Relaxed structures from a DFT study of Si on Sn's site in free-standing monolayer 1T-SnS2

They can include metastable forms and reference structures, such as a clean host or a free molecule. Learned potentials proposed many of the starting structures, and made any amorphous part.

A slab (S72SiSn35, charge +2), relaxed in r2SCAN+rVV10:
108
Lattice="21.931 0 0 -10.9655 18.9928 0 0 0 19" pbc="T T F"
S 5.573 1.111 7.706
S 1.77 1.081 7.793
S 3.67 4.254 7.811
S 7.368 4.264 7.811
S 9.183 1.056 7.861
S 11.024 4.224 7.891
S 1.806 7.4 7.905
S 5.504 7.424 7.863
S 9.172 7.416 7.888
S 12.827 7.382 7.922
S 14.625 10.543 7.938
S -0.032 10.555 7.946
S 3.636 10.571 7.924
S 7.327 10.6 7.948
S 10.958 10.576 7.947
S 12.747 13.66 7.883
S -3.697 16.881 7.907
S -0.016 16.875 7.94
S 12.849 1.041 7.962
S 18.32 4.15 8.032
S -0.029 4.214 7.983
S 14.684 4.182 7.979
S -1.841 7.369 7.975
S 16.476 7.355 7.967
S -3.677 10.554 7.962
S -5.531 13.745 7.956
S -1.867 13.721 7.951
S 1.801 13.72 7.966
S 5.464 13.739 8.02
S -7.438 16.93 7.977
S 3.656 16.865 8.028
S 16.58 0.982 8.142
S 9.139 13.847 8.121
S 20.26 0.966 8.151
S 7.296 16.865 8.178
S 10.971 17.048 8.17
Si 0.142 0.083 8.791
Sn 3.834 0.145 9.115
Sn 5.557 3.243 9.24
Sn 7.368 0.019 9.309
Sn 9.183 3.184 9.315
Sn 1.905 3.31 9.328
Sn 3.685 6.401 9.324
Sn 7.344 6.362 9.324
Sn 12.769 15.626 9.308
Sn 10.976 -0.001 9.388
Sn 12.819 3.16 9.412
Sn 10.989 6.332 9.365
Sn 14.638 6.311 9.417
Sn 0.011 6.373 9.423
Sn -1.836 9.503 9.43
Sn 1.82 9.515 9.391
Sn 5.475 9.513 9.373
Sn 9.138 9.491 9.401
Sn 12.795 9.478 9.394
Sn 16.453 9.475 9.425
Sn 14.629 12.617 9.407
Sn -3.663 12.663 9.427
Sn -0.02 12.662 9.423
Sn 3.622 12.651 9.437
Sn -5.471 15.838 9.42
Sn -1.835 15.828 9.405
Sn 1.794 15.819 9.446
Sn 16.464 3.129 9.513
Sn -1.82 3.174 9.522
Sn -3.644 6.318 9.462
Sn 7.258 12.64 9.485
Sn 10.913 12.622 9.465
Sn 3.632 18.967 9.5
Sn 5.412 15.791 9.563
Sn 8.972 15.812 9.79
Sn 7.255 18.86 9.794
S 3.702 2.078 10.686
S 7.295 2.13 10.738
S 10.944 2.118 10.836
S 1.906 5.329 10.84
S 5.495 5.273 10.762
S 9.138 5.272 10.799
S 3.664 8.437 10.835
S 7.305 8.426 10.833
S -5.571 18.024 10.761
S -1.881 17.96 10.841
S 0.582 0.281 10.895
S 14.605 2.109 10.944
S -1.76 5.277 10.946
S 12.794 5.277 10.863
S 16.47 5.27 10.925
S -3.649 8.44 10.908
S 10.972 8.433 10.853
S 14.621 8.441 10.876
S 0.011 8.452 10.886
S 5.435 11.544 10.902
S -5.499 11.624 10.892
S -1.85 11.615 10.895
S 1.797 11.589 10.888
S 9.129 11.578 10.927
S 12.796 11.621 10.872
S -7.361 14.846 10.862
S -3.688 14.801 10.887
S -0.051 14.771 10.895
S 1.743 17.932 10.914
S 18.355 2.11 11.022
S 3.57 14.725 10.954
S 11.048 14.823 10.952
S 0.261 2.297 11.058
S 7.176 14.611 11.075
S 5.302 17.888 11.078
S 8.799 17.709 11.294

A slab (S72SiSn35, charge +2), relaxed in r2SCAN+rVV10:
108
Lattice="21.931 0 0 -10.9655 18.9928 0 0 0 19" pbc="T T F"
S 19.886 1.03 7.623
S 18.11 4.328 7.675
S 16.289 1.046 7.846
S 0.1 4.185 7.791
S 3.866 4.316 7.803
S 14.546 4.235 7.916
S -1.834 7.424 7.861
S 1.864 7.415 7.914
S 16.406 7.435 7.922
S 12.723 1.04 8.018
S 7.349 4.21 8.009
S 10.948 4.218 8.009
S 9.153 7.404 8.01
S 12.773 7.407 7.992
S 5.541 7.451 7.965
S -3.67 10.588 8.013
S 0.002 10.584 8
S 3.67 10.586 8.026
S 7.337 10.598 8.05
S 14.608 10.582 8.044
S 3.651 16.857 8.045
S 5.379 1.013 8.131
S 9.084 1.038 8.08
S 10.97 10.577 8.065
S -1.848 13.741 8.088
S 1.824 13.727 8.069
S 5.503 13.731 8.094
S -5.51 13.761 8.137
S 7.42 16.787 8.109
S -0.032 16.878 8.088
S 9.178 13.772 8.167
S 12.785 13.757 8.168
S -3.714 16.887 8.158
S -7.4 16.923 8.299
S 1.492 1.082 8.414
S 11.007 17.126 8.535
Sn 19.926 3.141 8.852
Sn 18.211 0.082 9.156
Sn 2.094 3.432 9.163
Sn 16.391 3.173 9.297
Sn 18.259 6.333 9.294
Sn -0.024 6.353 9.288
Sn 14.612 6.331 9.411
Sn 3.716 6.438 9.383
Sn -1.83 9.502 9.426
Sn 1.822 9.519 9.448
Sn 10.951 0 9.537
Sn 14.584 0.003 9.455
Sn 5.565 3.18 9.479
Sn 9.164 3.17 9.508
Sn 12.78 3.166 9.457
Sn 10.974 6.33 9.477
Sn 7.34 6.35 9.46
Sn 5.499 9.533 9.486
Sn 9.144 9.49 9.513
Sn 12.8 9.476 9.504
Sn 16.455 9.479 9.463
Sn -3.648 12.653 9.549
Sn -0.004 12.667 9.527
Sn 3.648 12.674 9.536
Sn 1.817 15.828 9.539
Sn 5.461 15.838 9.548
Sn 7.314 -0.001 9.594
Sn 7.301 12.65 9.571
Sn 10.967 12.609 9.601
Sn 14.646 12.61 9.581
Sn -1.825 15.823 9.586
Sn 3.671 0.01 9.75
Sn -5.466 15.811 9.671
Sn 9.079 15.744 9.756
Sn 12.852 15.688 9.775
S 0.253 1.353 10.074
Si 10.967 18.225 10.376
S 18.377 2.131 10.639
S -1.789 5.064 10.593
S 16.495 5.236 10.794
S 1.81 5.27 10.78
S 14.665 2.135 10.877
S 3.57 2.262 10.921
S 5.453 5.303 10.888
S 12.816 5.273 10.917
S -3.616 8.353 10.862
S -0.009 8.373 10.853
S 3.643 8.438 10.918
S 14.647 8.4 10.929
S 5.578 18.029 10.856
S 7.301 2.137 11.003
S 10.977 2.125 10.977
S 9.133 5.286 10.951
S 7.299 8.432 10.953
S 10.972 8.423 10.965
S -5.449 11.539 11.002
S -1.817 11.561 10.97
S 1.819 11.581 10.974
S 5.465 11.59 11.005
S 9.122 11.571 11.03
S 12.812 11.556 11.029
S 0.008 14.762 11.022
S 3.647 14.787 11.014
S -1.826 17.946 11.044
S 1.848 17.953 10.984
S -3.631 14.749 11.073
S 7.234 14.733 11.105
S -5.485 17.959 11.149
S -7.245 14.675 11.155
S 10.956 14.68 11.155
S 9.126 17.872 11.282
S -9.126 17.782 11.377

A slab (S72SiSn35, charge +2), relaxed in r2SCAN+rVV10:
108
Lattice="21.931 0 0 -10.9655 18.9928 0 0 0 19" pbc="T T F"
S 18.198 4.26 7.846
S 12.788 13.631 7.847
S 9.129 1.044 8.013
S 12.802 1.047 7.996
S 5.455 1.055 8.022
S 16.489 1.054 7.967
S 3.642 4.197 8.019
S 7.328 4.23 7.977
S 10.969 4.218 7.975
S 14.605 4.22 7.954
S -1.802 7.36 8.038
S 5.469 7.384 8.011
S 9.138 7.391 7.974
S 12.793 7.386 7.961
S 16.452 7.4 7.977
S 3.641 10.543 8.037
S 10.958 10.539 7.953
S 14.634 10.548 7.977
S -3.647 10.557 8.039
S 7.307 10.564 7.995
S 1.819 13.713 8.042
S 5.481 13.722 8.007
S -5.493 13.753 8.04
S 9.158 13.754 7.966
S -0.015 16.876 8.038
S 3.658 16.879 8.007
S 7.327 16.892 7.962
S 1.683 0.971 8.139
S 20.326 0.993 8.08
S 0.051 4.119 8.101
S 1.816 7.35 8.063
S 0.001 10.54 8.058
S -1.837 13.724 8.059
S -3.692 16.891 8.066
S -7.372 16.978 8.103
S 11.023 17.107 8.08
Sn 19.936 3.251 9.219
Sn 12.783 15.64 9.22
Sn 12.789 3.163 9.445
Sn 16.404 3.164 9.404
Sn 10.967 6.332 9.44
Sn 14.61 6.334 9.428
Sn -3.674 6.366 9.445
Sn 9.134 9.494 9.443
Sn 12.79 9.486 9.427
Sn -7.29 12.628 9.446
Sn 10.942 12.625 9.404
Sn 9.13 15.849 9.431
Sn 7.325 18.975 9.432
Si 10.902 18.957 9.404
Sn 7.315 0.014 9.506
Sn 10.969 -0.001 9.482
Sn 3.666 0.105 9.537
Sn 1.926 3.123 9.533
Sn 5.547 3.203 9.453
Sn 9.162 3.17 9.455
Sn 0.011 6.324 9.546
Sn 3.67 6.329 9.503
Sn 7.326 6.35 9.453
Sn -5.483 9.497 9.472
Sn -1.821 9.5 9.516
Sn 1.829 9.494 9.526
Sn 5.483 9.501 9.48
Sn -3.649 12.666 9.517
Sn 0.001 12.663 9.526
Sn 3.652 12.661 9.5
Sn 7.304 12.67 9.456
Sn -5.483 15.84 9.548
Sn -1.829 15.83 9.528
Sn 1.825 15.825 9.5
Sn 5.479 15.825 9.465
Sn 3.659 18.984 9.458
S 18.371 2.128 10.836
S 11.028 14.845 10.836
S 9.278 18.018 10.794
S 7.335 2.129 10.939
S 10.985 2.117 10.931
S 14.655 2.109 10.91
S -1.841 5.166 10.891
S 5.511 5.289 10.938
S 9.149 5.283 10.915
S 12.806 5.277 10.904
S 16.465 5.253 10.878
S 14.615 8.438 10.91
S 7.325 8.455 10.929
S 10.973 8.453 10.904
S 5.498 11.616 10.946
S 9.154 11.637 10.909
S 12.781 11.632 10.878
S -7.413 14.816 10.892
S 7.344 14.803 10.919
S 1.843 17.947 10.947
S 5.527 17.952 10.92
S 3.776 2.182 10.999
S 1.813 5.201 10.994
S -3.66 8.42 10.954
S -0.007 8.42 10.997
S 3.658 8.424 10.971
S -5.503 11.612 10.954
S -1.834 11.603 10.987
S 1.833 11.605 10.984
S -3.677 14.776 10.999
S 0.001 14.778 10.985
S 3.674 14.783 10.954
S -1.841 17.949 10.973
S -5.554 17.963 10.998
S 0.414 1.45 11.152
S -9.497 18.62 11.154

A slab (S72SiSn35), relaxed in r2SCAN+rVV10:
108
Lattice="21.931 0 0 -10.9655 18.9928 0 0 0 19" pbc="T T F"
S 5.439 1.044 8.03
S 9.127 1.044 8.03
S 12.808 1.044 8.035
S 16.492 1.044 8.041
S -0.002 4.205 8.048
S 3.624 4.19 8.032
S 7.299 4.214 8.013
S 10.967 4.214 8.011
S 14.632 4.213 8.019
S 18.305 4.188 8.037
S 5.468 7.382 8.028
S 9.134 7.389 8.008
S 12.798 7.388 8.01
S 16.463 7.38 8.032
S 7.307 10.569 8.03
S 10.966 10.566 8.014
S 14.624 10.567 8.03
S 9.15 13.762 8.038
S 12.78 13.76 8.033
S -7.328 16.891 8.047
S -3.667 16.88 8.05
S 1.653 0.956 8.114
S 20.273 0.955 8.12
S -1.82 7.377 8.053
S 1.82 7.379 8.051
S -3.649 10.554 8.052
S 0 10.551 8.062
S 3.649 10.556 8.052
S -5.487 13.728 8.05
S -1.829 13.718 8.061
S 1.83 13.719 8.063
S 5.486 13.73 8.056
S 0.001 16.877 8.053
S 3.668 16.881 8.058
S 7.324 16.891 8.057
S 10.962 17.081 8.119
Si 0 -0.001 9.51
Sn 3.594 0.001 9.504
Sn 7.285 0.001 9.499
Sn 10.965 0 9.502
Sn 14.646 0 9.51
Sn 18.335 0.001 9.515
Sn -1.798 3.114 9.51
Sn 1.796 3.114 9.506
Sn 5.468 3.158 9.48
Sn 9.133 3.163 9.476
Sn 12.798 3.162 9.481
Sn 16.462 3.158 9.489
Sn -3.643 6.309 9.505
Sn 0.001 6.315 9.523
Sn 3.643 6.31 9.5
Sn 7.306 6.328 9.474
Sn 10.965 6.331 9.469
Sn 14.625 6.328 9.479
Sn -5.483 9.496 9.501
Sn -1.828 9.491 9.524
Sn 1.828 9.491 9.523
Sn 5.483 9.497 9.499
Sn 9.138 9.502 9.475
Sn 12.793 9.502 9.476
Sn -7.323 12.684 9.501
Sn -3.661 12.665 9.522
Sn 0 12.662 9.53
Sn 3.66 12.665 9.525
Sn 7.323 12.684 9.505
Sn 10.965 12.678 9.484
Sn -5.498 15.836 9.52
Sn -1.833 15.831 9.522
Sn 1.832 15.831 9.526
Sn 5.496 15.835 9.53
Sn 9.165 15.88 9.517
Sn 12.761 15.878 9.507
S 0.001 1.913 10.902
S 7.299 2.113 10.949
S 10.964 2.117 10.95
S 5.482 5.266 10.948
S 9.136 5.275 10.937
S 12.793 5.276 10.94
S 7.316 8.438 10.946
S 10.965 8.443 10.937
S 14.614 8.439 10.948
S -9.308 18.037 10.902
S 9.31 18.038 10.908
S 3.644 2.103 10.96
S 14.63 2.114 10.957
S 18.288 2.105 10.969
S -1.815 5.237 10.977
S 1.818 5.237 10.974
S 16.45 5.268 10.955
S -3.658 8.427 10.972
S 0 8.43 10.987
S 3.659 8.427 10.97
S -5.497 11.612 10.97
S -1.832 11.605 10.989
S 1.831 11.604 10.99
S 5.497 11.61 10.972
S 9.146 11.612 10.952
S 12.786 11.613 10.95
S -7.339 14.803 10.973
S -3.666 14.778 10.985
S -0.002 14.777 10.99
S 3.664 14.777 10.992
S 7.338 14.799 10.982
S 10.967 14.785 10.965
S -5.524 17.948 10.972
S -1.841 17.948 10.97
S 1.837 17.947 10.976
S 5.523 17.947 10.983

A slab (S72SiSn35, charge +1, net moment 1 μB), relaxed in r2SCAN+rVV10:
108
Lattice="21.931 0 0 -10.9655 18.9928 0 0 0 19" pbc="T T F"
S 1.779 1.028 7.864
S 5.485 1.058 7.92
S 3.658 4.22 7.921
S 7.324 4.229 7.931
S 10.978 4.22 7.948
S 9.144 7.397 7.947
S 12.802 7.391 7.949
S 12.811 1.045 7.972
S 16.504 1.024 7.995
S 9.145 1.051 7.956
S 0.004 4.193 7.953
S 14.638 4.208 7.956
S 18.307 4.173 7.96
S -1.821 7.37 7.978
S 1.822 7.377 7.977
S 5.482 7.393 7.956
S 16.464 7.376 7.963
S -0.002 10.549 7.996
S -3.653 10.553 7.983
S 3.649 10.555 7.994
S 7.31 10.572 7.971
S 10.963 10.573 7.956
S 14.619 10.572 7.963
S -5.494 13.732 7.978
S -1.832 13.717 7.996
S 1.829 13.718 8.011
S 5.479 13.728 8.018
S 9.139 13.781 7.996
S 12.766 13.77 7.962
S -7.335 16.9 7.953
S -3.667 16.883 7.977
S 0.001 16.875 7.995
S 3.664 16.874 8.019
S 7.301 16.876 8.038
S 20.28 0.885 8.086
S 10.902 17.122 8.09
Si 0.247 0.142 9.16
Sn 3.675 0.01 9.376
Sn 7.314 0.004 9.42
Sn 10.966 0.001 9.44
Sn 20.13 3.113 9.42
Sn 1.844 3.177 9.378
Sn 5.501 3.177 9.38
Sn 9.149 3.17 9.41
Sn 12.801 3.168 9.422
Sn 16.46 3.157 9.425
Sn -3.642 6.309 9.431
Sn -0.001 6.323 9.443
Sn 3.66 6.331 9.419
Sn 7.32 6.338 9.41
Sn 10.975 6.336 9.411
Sn 14.629 6.33 9.415
Sn -5.483 9.497 9.433
Sn 5.483 9.496 9.439
Sn 9.144 9.502 9.421
Sn 12.796 9.505 9.415
Sn -7.324 12.685 9.431
Sn 10.963 12.676 9.426
Sn -5.491 15.831 9.443
Sn 12.759 15.878 9.422
Sn 14.619 0 9.453
Sn -1.831 9.491 9.455
Sn 1.823 9.491 9.458
Sn -3.662 12.662 9.455
Sn -0.008 12.658 9.471
Sn 3.646 12.654 9.48
Sn 7.308 12.659 9.452
Sn -1.835 15.826 9.459
Sn 1.816 15.824 9.481
Sn 5.465 15.817 9.51
Sn 9.113 15.846 9.513
Sn 7.317 18.965 9.506
S 0.035 1.84 10.726
S -9.353 18.104 10.726
S 3.64 2.101 10.828
S 7.299 2.117 10.868
S 10.968 2.117 10.888
S 14.636 2.11 10.898
S 18.309 2.098 10.903
S -1.799 5.216 10.895
S 1.825 5.228 10.888
S 5.483 5.264 10.868
S 9.141 5.278 10.875
S 12.803 5.278 10.881
S 16.462 5.261 10.888
S -3.654 8.42 10.903
S -0.002 8.42 10.918
S 3.656 8.421 10.907
S 7.317 8.44 10.888
S 10.972 8.448 10.881
S 14.62 8.441 10.886
S -5.501 11.618 10.903
S -1.839 11.6 10.925
S 1.819 11.593 10.936
S 5.487 11.596 10.926
S 9.145 11.619 10.898
S 12.787 11.627 10.888
S -7.348 14.827 10.896
S -3.675 14.782 10.918
S -0.016 14.772 10.936
S 10.97 14.807 10.906
S -1.845 17.949 10.908
S 1.822 17.947 10.927
S -5.526 17.959 10.888
S 3.639 14.763 10.956
S 7.294 14.758 10.972
S 5.468 17.931 10.971
S 8.914 17.811 11.136

A slab (S72SiSn35, charge +1, net moment 1 μB), relaxed in r2SCAN+rVV10:
108
Lattice="21.931 0 0 -10.9655 18.9928 0 0 0 19" pbc="T T F"
S 19.934 1.039 7.807
S 2.115 1.052 7.827
S 16.349 1.044 7.937
S 0.027 4.145 7.877
S 3.719 4.239 7.922
S 18.194 4.26 7.872
S 5.493 1.032 8.017
S 9.123 1.037 8.047
S 12.753 1.044 8.025
S 7.329 4.223 8.002
S 10.952 4.226 8.016
S 14.573 4.234 7.975
S -1.831 7.373 7.962
S 1.834 7.371 7.979
S 5.494 7.405 8.009
S 9.138 7.408 8.023
S 12.776 7.411 8.018
S 16.422 7.414 7.992
S -0.001 10.547 8.034
S -3.661 10.556 8.044
S 3.657 10.555 8.046
S 7.321 10.591 8.052
S 10.962 10.592 8.054
S 14.604 10.594 8.056
S -5.492 13.734 8.107
S -1.837 13.712 8.079
S 1.827 13.709 8.069
S 5.494 13.729 8.083
S 9.174 13.816 8.117
S 12.768 13.808 8.119
S 7.381 16.842 8.092
S -3.673 16.87 8.103
S -0.01 16.871 8.073
S 3.658 16.864 8.053
S -7.331 16.872 8.165
S 11.03 17.374 8.425
Sn 20.037 3.072 9.184
Sn 18.249 0.071 9.328
Sn 1.878 3.109 9.28
Sn 5.502 3.177 9.442
Sn 16.416 3.174 9.392
Sn -0.008 6.276 9.392
Sn 3.652 6.318 9.443
Sn 18.268 6.301 9.408
Sn 3.688 0.016 9.539
Sn 10.964 -0.002 9.523
Sn 14.601 0.006 9.484
Sn 9.141 3.171 9.487
Sn 12.779 3.171 9.475
Sn 7.311 6.341 9.475
Sn 10.961 6.34 9.486
Sn 14.61 6.337 9.459
Sn -1.825 9.464 9.481
Sn 1.818 9.471 9.488
Sn 5.479 9.495 9.502
Sn 9.136 9.506 9.506
Sn 12.789 9.503 9.505
Sn 16.447 9.485 9.496
Sn -3.648 12.64 9.547
Sn -0.001 12.642 9.531
Sn 3.648 12.652 9.536
Sn 7.305 12.672 9.547
Sn 10.965 12.67 9.546
Sn 1.824 15.818 9.532
Sn 5.468 15.835 9.546
Sn -3.636 18.985 9.544
Sn -7.307 12.663 9.558
Sn -5.462 15.813 9.604
Sn -1.819 15.812 9.553
Sn -9.115 15.839 9.659
Sn 9.106 15.847 9.667
Si 10.971 18.632 10.215
S 0.028 1.76 10.636
S 18.286 2.122 10.823
S -1.799 5.111 10.783
S 1.79 5.151 10.834
S 3.634 2.143 10.904
S 14.629 2.128 10.921
S 5.467 5.266 10.921
S 9.126 5.281 10.95
S 12.791 5.282 10.94
S 16.454 5.255 10.89
S -3.64 8.376 10.926
S -0.005 8.36 10.916
S 3.636 8.396 10.943
S 5.546 17.988 10.918
S 7.291 2.123 10.954
S 10.959 2.121 10.964
S 7.303 8.44 10.961
S 10.96 8.449 10.966
S 14.619 8.433 10.955
S -5.477 11.579 11
S -1.821 11.562 10.985
S 1.823 11.571 10.983
S 5.476 11.593 10.994
S 9.134 11.62 10.997
S 12.788 11.615 11.001
S -3.638 14.754 11.037
S 0.007 14.756 11.007
S 3.651 14.773 11.006
S -1.824 17.938 11.01
S 1.842 17.942 10.982
S -5.495 17.958 11.033
S -7.297 14.761 11.078
S 7.281 14.775 11.055
S 10.96 14.798 11.059
S 9.154 17.978 11.148
S -9.138 17.978 11.193

A slab (S72SiSn35, charge +1, net moment 1 μB), relaxed in r2SCAN+rVV10:
108
Lattice="21.931 0 0 -10.9655 18.9928 0 0 0 19" pbc="T T F"
S 5.443 1.048 8.037
S 3.63 4.185 8.028
S 7.309 4.212 8.04
S 1.815 7.369 8.035
S 5.48 7.371 8.024
S 9.143 7.378 8.037
S -3.662 10.543 8.044
S -0.007 10.542 8.031
S 3.654 10.549 8.019
S 7.319 10.555 8.013
S 10.972 10.552 8.025
S 14.618 10.56 8.046
S -5.494 13.725 8.04
S -1.834 13.718 8.032
S 1.829 13.724 8.024
S 5.488 13.731 8.016
S 9.157 13.752 8.002
S 12.783 13.756 8.024
S -7.325 16.894 8.037
S -3.668 16.889 8.042
S 0.001 16.893 8.04
S 3.666 16.899 8.038
S 7.322 16.909 8.028
S 1.656 0.956 8.107
S 20.283 0.957 8.122
S 9.127 1.056 8.052
S 12.806 1.06 8.056
S 16.492 1.059 8.054
S -0.014 4.196 8.053
S 10.967 4.217 8.058
S 14.629 4.216 8.064
S 18.302 4.182 8.066
S -1.833 7.364 8.055
S 12.797 7.382 8.054
S 16.456 7.371 8.062
S 10.97 17.087 8.094
Sn 3.598 -0.002 9.504
Sn 7.285 -0.001 9.513
Sn 10.967 0 9.517
Sn 14.642 0.001 9.519
Sn 18.327 0 9.52
Sn -1.801 3.119 9.543
Sn 1.801 3.114 9.493
Sn 5.469 3.158 9.496
Sn 9.135 3.164 9.524
Sn 12.797 3.165 9.528
Sn 16.455 3.161 9.53
Sn -0.001 6.319 9.521
Sn 3.644 6.312 9.485
Sn 7.306 6.33 9.501
Sn 10.966 6.331 9.522
Sn 14.622 6.328 9.527
Sn 18.284 6.312 9.535
Sn -1.827 9.492 9.509
Sn 1.827 9.494 9.492
Sn 5.481 9.498 9.479
Sn 9.137 9.5 9.489
Sn 12.792 9.498 9.511
Sn 16.447 9.494 9.521
Sn -7.322 12.682 9.509
Sn -3.659 12.663 9.5
Sn 0.002 12.661 9.488
Sn 3.657 12.664 9.485
Sn 7.319 12.68 9.465
Sn 10.965 12.674 9.474
Sn -5.497 15.835 9.509
Sn -1.831 15.829 9.497
Sn 1.833 15.828 9.498
Sn 5.491 15.832 9.494
Sn -9.164 15.878 9.495
Sn 9.167 15.875 9.459
Si -10.955 18.99 9.505
S 0.007 1.905 10.907
S 5.493 11.619 10.942
S 9.135 11.628 10.943
S 7.344 14.806 10.942
S 10.956 14.794 10.943
S -9.309 18.033 10.894
S 9.32 18.032 10.891
S 3.635 2.101 10.965
S 7.291 2.107 10.974
S 10.964 2.104 10.988
S 14.632 2.099 10.991
S 18.292 2.093 10.992
S -1.805 5.243 10.998
S 1.817 5.234 10.969
S 5.467 5.269 10.961
S 9.127 5.28 10.98
S 12.793 5.276 10.993
S 16.457 5.269 10.996
S -3.646 8.438 10.987
S 0.006 8.438 10.974
S 3.652 8.431 10.952
S 14.62 8.447 10.984
S 7.302 8.451 10.956
S 10.956 8.454 10.973
S -5.488 11.621 10.974
S -1.826 11.611 10.967
S 1.831 11.608 10.953
S 12.781 11.625 10.961
S -7.339 14.806 10.969
S -3.662 14.776 10.97
S 0 14.77 10.962
S 3.665 14.771 10.958
S -5.527 17.941 10.975
S -1.841 17.933 10.975
S 1.839 17.929 10.977
S 5.526 17.93 10.978

A slab (S72SiSn35, charge +2), relaxed in HSE06:
108
Lattice="21.9573 0 0 -10.9787 19.0156 0 0 0 19" pbc="T T F"
S 5.597 1.127 7.688
S 1.772 1.087 7.825
S 3.676 4.259 7.825
S 7.385 4.275 7.821
S 9.205 1.065 7.856
S 11.048 4.234 7.913
S 1.808 7.405 7.91
S 5.516 7.431 7.871
S 9.191 7.426 7.911
S -0.034 10.562 7.939
S 3.645 10.581 7.92
S -1.871 13.734 7.933
S 12.757 13.669 7.893
S -3.697 16.904 7.888
S -0.009 16.899 7.927
S 12.877 1.048 7.977
S -0.024 4.217 8.011
S 14.709 4.188 8.017
S -1.846 7.372 7.992
S 12.848 7.391 7.956
S 16.494 7.36 7.999
S -3.687 10.56 7.969
S 7.342 10.612 7.963
S 10.974 10.588 7.976
S 14.639 10.551 7.96
S 1.807 13.736 7.953
S -5.544 13.758 7.953
S 5.478 13.756 8.028
S 3.67 16.89 8.037
S -7.448 16.954 7.975
S 18.341 4.154 8.068
S 16.609 0.979 8.186
S 20.298 0.975 8.196
S 9.148 13.867 8.154
S 7.309 16.887 8.219
S 10.995 17.09 8.219
Si 0.152 0.1 8.844
Sn 3.862 0.152 9.075
Sn 5.57 3.251 9.232
Sn 7.389 0.019 9.279
Sn 9.2 3.19 9.308
Sn 1.914 3.317 9.339
Sn 3.693 6.412 9.315
Sn 7.357 6.37 9.323
Sn 12.783 15.64 9.296
Sn 10.995 -0.001 9.369
Sn 12.838 3.164 9.424
Sn 11.006 6.34 9.379
Sn 14.659 6.319 9.441
Sn 0.014 6.382 9.424
Sn -1.837 9.515 9.418
Sn 1.823 9.526 9.37
Sn 5.484 9.524 9.362
Sn 9.15 9.501 9.41
Sn 12.811 9.489 9.411
Sn 16.474 9.487 9.432
Sn 14.647 12.633 9.403
Sn -3.667 12.679 9.404
Sn -0.019 12.676 9.389
Sn 3.626 12.664 9.413
Sn -1.834 15.847 9.367
Sn 1.797 15.836 9.42
Sn -5.476 15.861 9.389
Sn 16.487 3.132 9.539
Sn -1.819 3.18 9.539
Sn -3.647 6.327 9.476
Sn 10.923 12.636 9.478
Sn 7.265 12.651 9.486
Sn 3.637 18.988 9.507
Sn 5.414 15.805 9.563
Sn 8.972 15.822 9.827
Sn 7.254 18.873 9.839
S 3.718 2.068 10.657
S 7.309 2.125 10.704
S 5.506 5.279 10.74
S -5.562 18.049 10.711
S 10.957 2.113 10.815
S 1.919 5.346 10.825
S 9.149 5.275 10.786
S 7.311 8.435 10.816
S 3.668 8.453 10.806
S 1.796 11.605 10.846
S -3.689 14.823 10.838
S -0.053 14.787 10.845
S -7.367 14.874 10.829
S -1.878 17.976 10.795
S 0.588 0.321 10.938
S 14.621 2.106 10.943
S -1.759 5.29 10.94
S 12.81 5.282 10.865
S 16.494 5.279 10.931
S 10.986 8.444 10.852
S -3.647 8.459 10.895
S 0.015 8.47 10.859
S 14.643 8.457 10.877
S -5.499 11.647 10.869
S -1.848 11.635 10.856
S 5.434 11.556 10.876
S 9.135 11.588 10.92
S 12.816 11.642 10.863
S 3.563 14.736 10.922
S 11.067 14.831 10.941
S 1.741 17.945 10.885
S 18.381 2.114 11.031
S 0.27 2.333 11.067
S 7.168 14.617 11.074
S 5.294 17.893 11.081
S 8.813 17.725 11.312
